Relaxed structures: amorphous SiO2/HfO2 with an oxide layer of 50% Te and 50% V

Each slab has the added oxide between SiO2 below and HfO2 above. Learned potentials melted, quenched and relaxed it. DFT then relaxed only its middle, for up to 12 steps.

A slab (Hf24O114Si24Te4V4), relaxed in r2SCAN:
170
Lattice="10.5 0 0 0 10.5 0 0 0 30" pbc="T T F"
O 5.545 3.432 5.348
O 0.218 3.483 5.343
O 7.656 1.917 5.417
O 2.867 2.865 5.382
O 0.972 0.906 5.48
O 0.403 8.743 5.537
O 8.999 10.304 5.537
O 10.279 6.094 5.654
O 8.203 4.44 5.753
Si 1.363 2.436 5.87
Si 7.058 3.302 5.965
Si 9.795 4.607 6.104
O 2.228 7.192 6.066
Si 0.024 10.211 6.058
Si 4.264 2.882 6.228
Si 7.805 0.562 6.282
Si 0.621 7.326 6.277
O 6.435 10.212 6.277
O 4.045 9.175 6.527
O 4.459 1.349 6.756
Si 3.308 7.849 7.075
Si 5.028 10.358 7.06
O 4.31 6.599 7.365
O 1.403 2.57 7.492
O 6.815 3.069 7.536
O 4.238 3.925 7.485
O 10.083 4.404 7.715
O 0.079 10.281 7.696
O 8.265 0.832 7.827
O 2.075 5.135 7.897
O 0.199 7.421 7.862
Si 3.682 5.298 8.119
Si 1.043 3.939 8.292
O 2.537 8.238 8.464
O 5.268 10.115 8.639
Si 9.358 0.05 8.748
Si 6.837 3.441 9.077
Si 1.125 7.852 9.142
O 8.695 9.095 9.084
O 6.761 5.062 9.259
O 8.26 2.98 9.707
O 3.964 5.626 9.674
O 0.996 3.637 9.862
O 5.668 2.751 9.994
O 0.817 9.152 10.034
O 9.839 0.693 10.152
Si 5.307 9.626 10.188
O 1.149 6.703 10.293
O 4.361 8.318 10.401
O 8.197 6.921 10.53
Si 8.196 8.533 10.516
Si 7.126 5.73 10.691
O 6.736 9.122 10.735
Si 4.317 6.737 10.816
O 5.038 0.437 11.11
Si 10.476 9.995 11.104
Si 8.314 3.062 11.328
Si 5.676 1.913 11.413
O 5.786 6.329 11.379
Si 0.799 3.52 11.46
O 9.222 9.107 11.645
O 7.733 4.574 11.665
O 7.277 1.928 11.874
O 9.814 2.989 11.857
Si 1.575 6.431 11.852
O 3.193 6.553 11.949
O 1.829 2.441 12.062
O 1.059 4.938 12.16
O 0.917 10.494 12.265
O 4.845 2.547 12.642
O 0.945 7.393 12.999
Si 1.577 1.223 13.087
O 2.957 0.669 13.716
O 0.486 1.609 14.229
Te 6.767 5.699 14.229
O 7.805 7.325 14.22
Te 4.559 1.522 14.393
O 3.021 8.053 14.613
V 1.464 7.918 14.656
O 0.726 9.473 15.126
O 3.663 2.934 15.157
O 7.852 4.573 15.244
Te 8.257 8.953 15.246
O 5.488 6.353 15.37
V 0.404 0.632 15.712
O 0.995 6.792 15.919
O 6.599 9.542 15.885
O 6.718 1.945 15.968
O 9.374 0.595 16.324
O 4.304 0.872 16.578
O 1.527 1.292 16.735
O 8.778 8.088 16.77
Te 7.608 3.304 16.943
O 0.073 4.404 16.885
Hf 3.215 2.477 17.241
Hf 6.078 0.351 17.345
O 6.136 4.305 17.344
O 3.53 4.508 17.332
Hf 4.94 6.063 17.297
V 0.5 5.852 17.374
O 3.734 7.637 17.363
O 6.702 6.82 18.382
O 7.039 1.844 18.541
O 1.683 5.671 18.615
O 9.832 6.46 18.601
O 7.467 9.886 18.692
O 5.006 9.788 18.756
O 9.565 2.173 18.942
O 4.47 2.67 18.91
O 1.904 2.832 18.879
Hf 8.402 7.965 18.859
O 9.775 9.724 19.066
Hf 3.507 8.396 19.154
O 4.384 6.116 19.33
O 2.243 9.95 19.277
V 8.768 0.757 19.424
Hf 3.29 4.358 19.479
O 7.084 4.413 20.156
Hf 5.992 2.689 20.323
O 1.94 7.681 20.346
Hf 0.535 2.847 20.364
Hf 0.605 6.126 20.427
Hf 6.161 6.124 20.366
Hf 0.77 9.462 20.427
Hf 6.126 9.709 20.473
O 7.322 7.908 20.568
O 7.714 0.87 20.767
O 9.903 4.422 20.829
O 9.944 7.826 20.849
O 4.755 8.163 20.842
O 5.056 0.899 20.946
O 10.323 0.888 20.866
O 1.885 4.471 20.864
O 4.715 4.259 20.956
O 0.71 2.658 22.541
O 5.959 2.657 22.539
O 0.711 6.158 22.542
O 5.961 6.159 22.542
O 0.711 9.657 22.541
O 5.961 9.657 22.542
O 3.432 2.655 22.736
O 8.682 2.655 22.735
O 3.432 6.154 22.736
O 8.683 6.154 22.737
O 3.433 9.653 22.737
O 8.682 9.654 22.737
Hf 4.545 0.904 23.024
Hf 9.796 0.904 23.024
Hf 4.546 4.404 23.024
Hf 9.798 4.404 23.025
Hf 4.547 7.904 23.026
Hf 9.797 7.905 23.025
Hf 1.96 2.653 24.125
Hf 7.209 2.653 24.125
Hf 1.96 6.153 24.127
Hf 7.211 6.153 24.126
Hf 1.961 9.651 24.126
Hf 7.21 9.652 24.125
O 0.665 0.906 24.498
O 3.106 0.902 24.547
O 5.914 0.908 24.497
O 8.356 0.902 24.547
O 0.664 4.407 24.499
O 5.915 4.407 24.497
O 8.356 4.403 24.549
O 0.664 7.908 24.501
O 3.105 7.901 24.549
O 5.914 7.907 24.5
O 8.355 7.902 24.549
O 3.106 4.403 24.55

A slab (Hf24O114Si24Te4V4), relaxed in r2SCAN:
170
Lattice="10.5 0 0 0 10.5 0 0 0 30" pbc="T T F"
O 1.528 5.65 5.243
O 10.086 7.745 5.342
O 2.357 2.89 5.444
O 7.409 8.107 5.431
O 4.692 8.739 5.384
O 2.846 0.21 5.492
O 0.362 1.265 5.518
O 3.949 4.829 5.868
Si 0.961 7.053 5.924
O 2.122 8.178 5.863
O 8.904 10.155 5.912
Si 1.901 1.433 6.006
Si 2.369 4.428 5.998
O 8.444 2.309 6.144
Si 8.849 8.543 6.064
Si 3.306 9.261 6.09
O 6.804 4.389 6.157
Si 5.981 8.136 6.194
Si 9.491 1.085 6.364
Si 5.364 5.053 6.638
O 5.612 6.641 6.677
Si 8.04 3.655 6.967
O 9.398 4.539 7.219
O 0.579 6.617 7.442
O 1.598 4.3 7.453
O 6.166 9.104 7.502
O 1.927 1.31 7.639
O 8.875 8.168 7.638
O 3.611 9.394 7.69
O 9.86 1.13 7.951
Si 0.256 5.11 7.957
O 5.057 4.369 8.069
O 7.438 3.297 8.444
Si 4.966 9.235 8.581
Si 0.757 1.27 8.755
Si 6.065 3.767 9.183
Si 8.843 8.21 9.246
O 4.739 7.831 9.361
O 5.103 0.015 9.537
O 0.038 5.034 9.536
O 0.829 10.4 9.615
O 7.857 7.01 9.698
O 1.106 2.429 9.842
O 10.349 7.967 9.781
O 5.27 2.578 9.903
O 8.335 9.567 10
O 2.429 8.466 10.209
O 6.509 4.821 10.309
Si 0.939 8.998 10.397
Si 5.456 1.153 10.616
Si 3.793 7.775 10.732
Si 7.445 5.982 10.871
O 3.615 6.079 10.898
O 6.992 0.998 11.066
Si 10.341 5.121 11.128
Si 7.931 10.253 11.421
Si 1.288 2.56 11.453
O 8.82 5.422 11.521
O 4.878 8.682 11.579
O 0.868 6.227 11.752
O 0.286 3.753 11.86
O 4.589 1.099 11.975
O 0.556 9.178 11.97
O 6.594 6.665 12.059
O 0.93 1.209 12.168
O 2.742 2.874 12.154
O 9.084 0.361 12.352
O 7.273 9.162 12.415
Te 2.604 5.954 12.519
Si 6.064 8.125 12.469
O 2.967 7.717 12.632
Si 0.088 -0.001 12.76
Si 3.66 1.824 13.077
O 2.898 0.676 13.928
O 5.454 7.964 13.968
O 4.514 2.778 14.153
O 0.373 10.434 14.357
O 1.873 8.388 14.932
V 1.994 9.961 15.043
V 5.465 8.665 15.524
O 6.774 9.634 15.525
O 4.007 9.607 15.687
O 8.308 1.152 16.044
V 4.697 2.689 15.961
O 3.181 2.195 16.439
O 5.922 7.16 16.387
O 5.52 1.264 16.491
O 1.906 10.371 16.783
Te 9.875 1.586 16.98
O 5.223 3.808 17.116
O 8.33 5.911 17.197
Hf 7.178 0.179 17.434
Hf 3.793 0.346 17.41
V 7.37 7.153 17.389
O 9.145 3.235 17.507
O 8.317 8.642 17.522
O 5.422 9.546 17.762
O 9.097 0.429 18.337
O 6.803 1.787 18.856
O 3.946 1.85 18.924
O 6.725 7.144 19.034
Te 1.887 8.378 18.991
O 0.33 2.088 19.094
Te 1.966 3.384 19.051
O 0.085 7.354 19.055
O 3.871 7.316 19.187
O 3.429 9.901 19.342
Hf 5.47 3.416 19.35
O 7.235 4.484 19.446
Hf 9.071 3.611 19.481
O 3.623 4.489 19.488
O 0.439 4.62 19.464
Hf 9.156 8.906 19.474
O 0.558 9.776 19.498
O 7.198 9.767 19.565
Hf 5.306 8.716 19.697
O 2.102 2.462 20.732
Hf 0.269 0.9 20.8
Hf 3.696 0.983 20.828
Hf 7.171 0.964 20.752
O 8.866 2.171 20.811
Hf 3.742 6.11 20.827
Hf 7.165 6.133 20.82
Hf 0.225 6.221 20.819
O 8.813 7.446 20.826
O 1.938 7.628 20.75
O 5.481 2.213 20.992
O 5.445 4.893 21.207
O 9.036 4.965 21.22
O 5.514 7.402 21.202
O 5.335 10.185 21.224
O 9.093 10.201 21.217
O 1.958 5.209 21.39
O 1.989 10.499 21.417
O 0.221 6.171 22.949
O 3.72 6.172 22.947
O 7.22 6.174 22.949
O 0.218 0.923 22.95
O 3.719 0.922 22.952
O 7.221 0.924 22.951
O 0.224 3.646 23.146
O 3.722 3.645 23.146
O 7.222 3.647 23.145
O 0.226 8.897 23.147
O 3.722 8.895 23.147
O 7.222 8.897 23.146
Hf 1.973 4.76 23.434
Hf 5.472 4.761 23.433
Hf 8.973 4.761 23.432
Hf 1.975 10.01 23.437
Hf 5.472 10.011 23.436
Hf 8.974 10.01 23.434
Hf 0.223 2.174 24.535
Hf 3.723 2.175 24.536
Hf 7.223 2.175 24.535
Hf 0.224 7.424 24.534
Hf 3.722 7.423 24.534
Hf 7.221 7.425 24.534
O 1.97 0.882 24.906
O 5.472 0.882 24.906
O 8.973 0.878 24.907
O 1.974 6.132 24.903
O 5.471 6.131 24.904
O 8.971 6.129 24.904
O 1.973 3.323 24.963
O 5.473 3.322 24.961
O 8.973 3.32 24.957
O 1.973 8.572 24.965
O 5.472 8.572 24.962
O 8.973 8.569 24.957

A slab (Hf24O114Si24Te4V4), relaxed in r2SCAN:
170
Lattice="10.5 0 0 0 10.5 0 0 0 30" pbc="T T F"
O 2.196 9.582 5.217
O 3.457 1.497 5.356
O 4.907 9.695 5.375
O 2.229 6.995 5.502
O 3.56 4.339 5.599
O 10.252 8.343 5.732
Si 3.481 10.419 5.787
Si 1.383 8.343 5.936
O 7.583 8.795 5.987
Si 3.714 2.834 6.286
Si 2.72 5.62 6.266
O 10.402 2.577 6.497
Si 6.082 9.27 6.452
O 9.355 0.16 6.572
O 1.267 4.969 6.586
Si 9.071 9.065 6.643
O 5.261 2.635 6.806
O 6.335 0.138 7.267
Si 0.986 3.529 7.26
O 5.471 8.047 7.316
Si 9.438 1.567 7.353
O 2.467 2.821 7.383
O 3.37 10.364 7.427
O 7.912 2.169 7.505
O 3.667 6.087 7.512
O 1.453 8.596 7.542
Si 6.341 1.71 7.622
O 9.073 8.654 8.231
Si 4.519 7.212 8.324
Si 2.511 9.425 8.445
O 0.241 3.894 8.634
O 10.253 1.353 8.746
O 9.43 6.233 8.972
O 3.45 8.221 9.035
O 5.866 1.755 9.155
O 5.495 6.71 9.515
Si 9.223 7.725 9.492
Si 10.236 5.015 9.718
O 1.725 9.999 9.743
Si 9.88 1.328 10.317
O 7.844 7.943 10.259
O 0.065 7.962 10.356
Si 5.138 1.327 10.506
O 4.381 10.391 10.522
O 8.397 1.849 10.583
O 1.064 5.38 10.595
Si 6.456 7.272 10.712
Si 0.671 9.373 10.831
O 9.872 10.318 10.842
O 4.196 2.592 10.857
O 9.146 4.577 10.861
O 0.402 2.162 11.233
O 6.9 5.958 11.512
O 5.804 8.42 11.625
O 6.225 1.061 11.692
Si 4.53 9.392 11.835
Si 7.937 4.821 11.9
O 3.324 8.279 11.889
Si 7.544 1.919 11.95
O 7.07 3.463 12.008
O 3.119 4.666 12.146
Si 1.566 5.191 12.12
Si 3.675 3.126 12.289
O 1.135 9.255 12.365
O 2.461 2.146 12.732
Si 0.895 2.466 12.75
O 0.706 4.079 12.929
O 1.416 6.579 12.97
V 2.216 8.113 13.245
O 4.375 10.242 13.179
O 8.293 1.495 13.303
O 4.76 2.919 13.448
O 8.404 5.032 13.474
O 0.219 1.665 13.959
O 5.843 5.585 14.098
O 3.702 7.324 14.249
V 4.673 1.217 14.279
Si 9.245 1.556 14.638
Te 7.147 4.221 14.698
O 1.815 8.895 14.732
O 6.11 1.143 15.002
Te 4.151 5.687 14.982
O 3.51 1.412 15.383
O 8.924 2.941 15.453
O 9.175 0.313 15.662
O 7.153 9.003 16.119
O 4.397 9.494 16.146
O 7.657 5.102 16.278
V 2.714 9.259 16.285
O 4.97 6.164 16.542
V 8.566 9.535 16.781
O 9.648 8.26 16.913
O 2.029 10.454 17.21
Hf 9.213 3.732 17.403
O 2.538 8.043 17.421
Hf 5.735 9.805 17.603
O 6.025 1.209 17.733
O 0.494 2.53 17.653
O 10.302 5.341 17.684
Te 2.425 2.49 18.003
Hf 6.367 5.873 18.065
O 7.827 9.802 18.373
O 8.62 2.06 18.459
O 5.301 4.229 18.486
O 5.447 7.798 18.461
Hf 9.951 7.007 18.59
O 7.745 4.333 18.659
O 2.325 4.196 18.789
O 7.945 6.968 18.903
Hf 6.602 2.592 19.095
Hf 1.867 9.204 19.139
O 4.182 9.929 19.093
O 0.068 9.96 19.125
O 1.97 1.289 19.457
Hf 10.313 1.514 19.52
O 4.369 2.288 19.45
O 1.152 7.362 19.45
O 5.991 5.972 20.317
Hf 4.608 7.66 20.28
O 6.204 0.663 20.394
O 0.06 3.309 20.448
Hf 4.442 4.361 20.404
O 9.777 5.803 20.426
O 3.368 6.08 20.364
Hf 1.231 4.891 20.469
Hf 7.982 9.892 20.515
Te 4.269 0.727 20.565
O 9.056 0.931 20.864
Hf 7.983 6.483 20.888
O 9.134 8.289 20.898
O 2.929 8.761 20.898
O 6.166 3.337 20.995
O 6.389 8.451 21.053
O 2.719 3.589 21.157
O 0.988 9.973 22.645
O 4.485 9.972 22.644
O 7.987 9.973 22.646
O 0.988 4.725 22.663
O 4.488 4.724 22.664
O 7.99 4.726 22.663
O 0.989 7.447 22.846
O 4.49 7.447 22.847
O 7.989 7.447 22.846
O 0.99 2.202 22.854
O 4.493 2.199 22.853
O 7.992 2.201 22.855
Hf 2.741 3.316 23.149
Hf 6.241 3.316 23.15
Hf 9.74 3.317 23.149
Hf 2.739 8.564 23.129
Hf 6.24 8.564 23.129
Hf 9.74 8.563 23.129
Hf 0.99 0.727 24.232
Hf 4.491 0.725 24.232
Hf 7.991 0.727 24.233
Hf 0.989 5.983 24.242
Hf 4.489 5.984 24.243
Hf 7.989 5.983 24.244
O 2.737 4.691 24.618
O 6.239 4.692 24.617
O 9.738 4.691 24.618
O 2.741 9.938 24.597
O 6.238 9.938 24.596
O 9.742 9.936 24.597
O 2.741 1.877 24.669
O 6.242 1.876 24.671
O 9.741 1.876 24.671
O 2.738 7.133 24.662
O 6.239 7.134 24.664
O 9.739 7.133 24.664

A slab (Hf24O114Si24Te4V4), relaxed in r2SCAN:
170
Lattice="10.5 0 0 0 10.5 0 0 0 30" pbc="T T F"
O 2.8 1.732 5.159
O 3.78 4.45 5.252
O 2.109 9.531 5.392
O 5.702 6.305 5.507
O 2.849 6.98 5.584
Si 3.501 2.99 5.941
Si 4.111 5.93 5.903
O 8.087 7.658 5.978
Si 2.239 0.499 6.09
Si 1.842 8.138 6.233
O 0.204 7.961 6.29
O 4.866 2.257 6.431
O 8.111 5.045 6.38
Si 7.133 6.383 6.379
O 0.777 1.049 6.516
O 9.102 10.183 6.495
Si 9.228 8.556 6.747
O 8.94 2.442 6.804
Si 9.775 1.052 7.104
O 2.535 3.349 7.206
O 3.264 0.193 7.371
Si 8.142 3.76 7.405
O 4.159 5.885 7.527
O 6.579 3.515 7.683
O 2.259 8.384 7.802
Si 5.511 2.351 7.906
O 6.653 6.576 7.922
O 4.837 8.443 7.936
O 8.918 8.432 8.338
Si 3.508 9.333 8.265
Si 5.133 6.892 8.37
O 6.283 1.079 8.551
O 9.939 0.973 8.724
Si 2.794 3.078 8.775
O 8.663 4.085 8.916
O 4.367 2.756 8.975
O 1.89 1.796 9.169
Si 9.416 7.807 9.742
Si 0.584 1.169 9.822
O 0.571 7.63 9.807
O 3.592 9.71 9.805
O 2.322 4.15 9.878
O 8.565 6.502 9.986
O 4.946 6.639 9.961
Si 6.637 0.584 10.055
O 6.335 9.441 10.126
Si 8.286 4.952 10.289
O 1.054 10.274 10.48
O 8.043 1.112 10.562
O 6.721 4.89 10.798
Si 4.871 9.809 10.794
O 5.321 0.875 11.029
O 10.411 2.066 11.002
Si 0.668 8.796 10.964
O 9.498 8.804 11.089
Si 5.341 5.674 11.233
Si 2.66 3.964 11.47
O 9.285 4.586 11.518
O 4.112 4.669 11.569
O 2.842 2.411 11.974
O 4.408 8.999 12.068
Te 9.047 1.466 12.241
O 1.672 8.446 12.178
O 1.373 4.551 12.272
O 7.428 2.536 12.566
O 5.456 6.547 12.611
Si 10.326 4.325 12.747
Si 3.032 8.973 12.921
O 2.776 0.024 13.316
Si 3.203 1.6 13.332
O 9.953 2.837 13.319
O 4.763 1.775 13.724
V 6.457 2.243 14.015
Si 4.562 6.638 14.002
O 3.442 7.859 14.016
O 10.124 5.296 14.057
O 3.923 5.21 14.378
O 2.245 2.211 14.507
O 7.238 1.049 14.746
O 6.543 3.683 14.955
O 5.502 6.835 15.35
Te 9.761 10.421 15.546
V 0.189 5.54 15.731
O 0.946 6.972 15.841
O 8.951 8.744 15.82
Hf 5.259 4.824 15.941
V 2.41 2.815 16.133
O 1.266 4.237 16.233
O 3.998 3.255 16.296
O 0.833 9.612 16.257
O 9.524 5.856 16.94
O 9.275 0.719 17.134
O 2.232 1.531 17.146
Te 4.235 8.213 17.123
Hf 10.284 8.176 17.333
O 3.379 6.551 17.468
O 6.092 5.062 17.675
O 5.852 10.312 17.883
O 5.47 7.878 18.509
O 3.364 9.199 18.547
O 8.742 8.799 18.652
O 8.305 3.836 18.812
O 3.71 4.059 18.812
O 0.648 6.89 18.755
O 0.696 9.491 18.876
O 0.599 1.524 19.03
O 0.735 4.336 18.991
Hf 2.318 0.491 19.111
O 4.216 1.317 19.092
Hf 2.392 5.514 19.134
Hf 9.458 0.358 19.183
O 7.58 1.178 19.207
Hf 9.424 5.397 19.172
V 5.895 0.598 19.29
O 7.589 6.393 19.316
Te 5.737 5.861 19.384
Hf 4.09 2.986 20.438
O 2.645 7.154 20.401
Hf 7.94 8.121 20.447
Hf 4.248 8.437 20.436
Hf 7.75 2.928 20.46
Hf 0.63 2.973 20.509
Hf 0.781 8.214 20.464
O 5.842 9.875 20.618
O 2.396 1.89 20.681
O 5.89 2.07 20.674
O 9.589 7.038 20.727
O 9.436 1.822 20.776
O 6.11 4.514 20.777
O 5.956 7.368 20.907
O 9.482 9.64 20.919
O 2.503 9.719 20.866
O 9.5 4.41 20.965
O 2.455 4.502 20.953
O 0.737 3.368 22.561
O 4.238 3.367 22.557
O 7.738 3.366 22.559
O 0.736 8.617 22.557
O 4.238 8.615 22.558
O 7.737 8.616 22.558
O 0.738 0.644 22.755
O 4.238 0.643 22.753
O 7.738 0.643 22.755
O 0.739 5.895 22.751
O 4.238 5.893 22.755
O 7.739 5.893 22.755
Hf 2.487 4.781 23.043
Hf 5.988 4.781 23.043
Hf 9.489 4.78 23.042
Hf 2.487 10.031 23.04
Hf 5.988 10.03 23.042
Hf 9.487 10.032 23.042
Hf 0.738 2.117 24.143
Hf 4.238 2.116 24.141
Hf 7.738 2.118 24.143
Hf 0.738 7.366 24.141
Hf 4.238 7.367 24.142
Hf 7.739 7.365 24.142
O 2.491 3.411 24.515
O 5.984 3.411 24.516
O 9.485 3.413 24.517
O 2.486 8.661 24.513
O 5.987 8.661 24.515
O 9.487 8.661 24.515
O 2.487 0.97 24.565
O 5.988 0.971 24.567
O 9.488 0.972 24.567
O 2.487 6.22 24.567
O 5.989 6.22 24.567
O 9.491 6.22 24.567

A slab (Hf24O114Si24Te4V4), relaxed in r2SCAN:
170
Lattice="10.5 0 0 0 10.5 0 0 0 30" pbc="T T F"
O 2.996 5.014 5.003
O 5.246 6.572 5.343
O 5.366 3.873 5.404
Si 4.455 5.193 5.705
O 7.318 8.254 5.938
O 0.257 4.085 5.967
O 7.016 1.911 6.142
Si 1.819 4.564 6.07
O 10.146 8.079 6.292
Si 5.887 7.631 6.428
O 3.101 0.407 6.524
O 2.465 3.141 6.591
Si 5.922 2.995 6.663
O 1.563 6.036 6.734
O 4.772 8.794 6.681
Si 8.675 8.676 6.776
O 8.685 10.321 6.824
O 2.119 8.527 7.11
Si 8.118 1.306 7.176
Si 0.922 7.451 7.173
Si 3.167 1.871 7.272
O 9.255 2.443 7.287
Si 3.418 9.474 7.257
O 4.739 2.2 7.42
Si 10.026 3.853 7.42
O 4.248 5.209 7.363
O 6.521 4.073 7.755
O 9.201 5.213 7.821
O 6.17 6.789 7.801
O 8.483 7.932 8.201
Si 5.619 5.339 8.274
O 7.323 1.287 8.591
O 0.644 3.569 8.574
O 2.486 1.594 8.727
Si 9.276 6.598 8.72
O 0.328 7.123 8.666
O 3.622 9.763 8.859
Si 3.5 0.662 9.659
O 4.974 1.27 9.828
O 5.338 5.384 9.819
Si 6.561 1.112 10.005
Si 0.442 3.204 10.178
O 8.87 6.42 10.253
O 10.014 1.86 10.421
O 6.839 10.162 10.715
O 6.984 2.327 10.994
O 1.824 2.882 10.979
O 10.27 4.431 10.991
O 2.957 0.503 11.17
Si 4.76 5.408 11.32
O 3.226 5.9 11.338
Si 9.85 5.926 11.466
O 0.734 6.774 11.611
O 4.889 3.865 11.821
Si 9.856 1.214 11.928
Si 2.177 1.661 12.013
O 9.06 10.308 11.991
Si 6.405 3.333 12.126
Si 7.573 9.644 12.088
O 7.278 4.673 12.23
O 5.624 6.479 12.191
Si 2.096 6.413 12.389
O 7.435 8.074 12.39
O 0.831 0.921 12.516
Si 7.278 6.342 12.743
O 9.214 2.401 12.832
O 8.979 6.193 12.791
O 2.682 7.751 13.149
Te 4.322 8.719 13.114
O 2.963 2.3 13.257
O 6.815 10.398 13.348
O 6.351 2.523 13.54
O 1.778 5.283 13.492
O 3.629 10.184 14.09
Si 6.785 1.184 14.34
Hf 2.458 3.729 14.448
O 6.902 6.153 14.394
Te 9.198 3.169 14.622
O 4.331 4.839 14.589
O 4.971 8.279 14.819
O 0.548 2.99 14.856
O 8.267 1.466 15.01
V 5.713 5.352 15.393
O 5.705 0.862 15.512
V 4.519 10.044 15.755
O 6.532 3.96 16.156
O 3.006 3.469 16.367
O 3.319 0.065 16.622
O 5.418 6.347 16.712
O 9.015 3.128 16.812
O 7.903 9.753 16.929
Te 6.87 7.932 17.068
O 5.369 9.111 17.221
Te 9.503 0.113 17.289
V 7.705 3.997 17.5
O 8.162 5.54 17.691
O 10.478 9.147 17.809
V 2.414 3.513 17.941
O 1.27 2.303 18.114
O 1.51 4.886 18.253
O 6.874 7.876 18.933
O 6.922 3.355 18.978
O 9.191 0.631 19.171
O 3.758 3.369 19.162
O 4.091 0.404 19.53
O 6.59 0.393 19.471
O 1.433 7.291 19.516
O 4.146 7.624 19.468
O 9.658 3.826 19.586
O 9.418 7.285 19.613
Hf 0.168 5.677 19.744
Hf 5.313 9.175 19.738
O 1.187 0.256 19.753
Hf 5.471 2.006 19.797
Hf 0.199 2.023 19.898
Hf 0.318 8.906 19.872
O 7.01 5.539 20.876
Hf 2.953 7.268 20.942
Hf 7.972 0.315 21.011
Hf 8.079 3.899 20.989
O 1.671 5.327 21.015
Hf 7.955 7.256 20.98
Hf 2.763 0.308 21.051
O 1.747 2.32 21.087
Hf 3.095 3.938 21.116
O 6.911 2.171 21.239
O 6.876 9.017 21.17
O 1.776 8.987 21.323
O 9.443 9.257 21.381
O 9.432 1.956 21.472
O 4.292 2.152 21.48
O 4.176 5.579 21.518
O 9.481 5.571 21.497
O 4.237 9.198 21.504
O 3.051 0.361 23.143
O 8.302 0.361 23.132
O 3.053 3.84 23.141
O 8.303 3.839 23.133
O 3.065 7.35 23.138
O 8.316 7.35 23.128
O 0.333 0.352 23.338
O 5.58 0.352 23.337
O 0.333 3.845 23.339
O 5.582 3.845 23.337
O 0.343 7.348 23.329
O 5.591 7.349 23.326
Hf 4.464 2.099 23.629
Hf 9.716 2.098 23.622
Hf 4.476 5.598 23.619
Hf 9.729 5.596 23.615
Hf 4.476 9.099 23.621
Hf 9.729 9.099 23.613
Hf 1.806 0.349 24.729
Hf 7.059 0.35 24.721
Hf 1.808 3.845 24.728
Hf 7.059 3.845 24.721
Hf 1.814 7.347 24.722
Hf 7.066 7.348 24.713
O 3.102 2.101 25.11
O 8.353 2.1 25.101
O 0.669 5.601 25.146
O 3.11 5.597 25.092
O 5.921 5.603 25.142
O 8.361 5.597 25.084
O 0.668 9.095 25.145
O 3.11 9.101 25.093
O 5.922 9.096 25.143
O 8.361 9.101 25.082
O 0.658 2.098 25.151
O 5.911 2.1 25.15
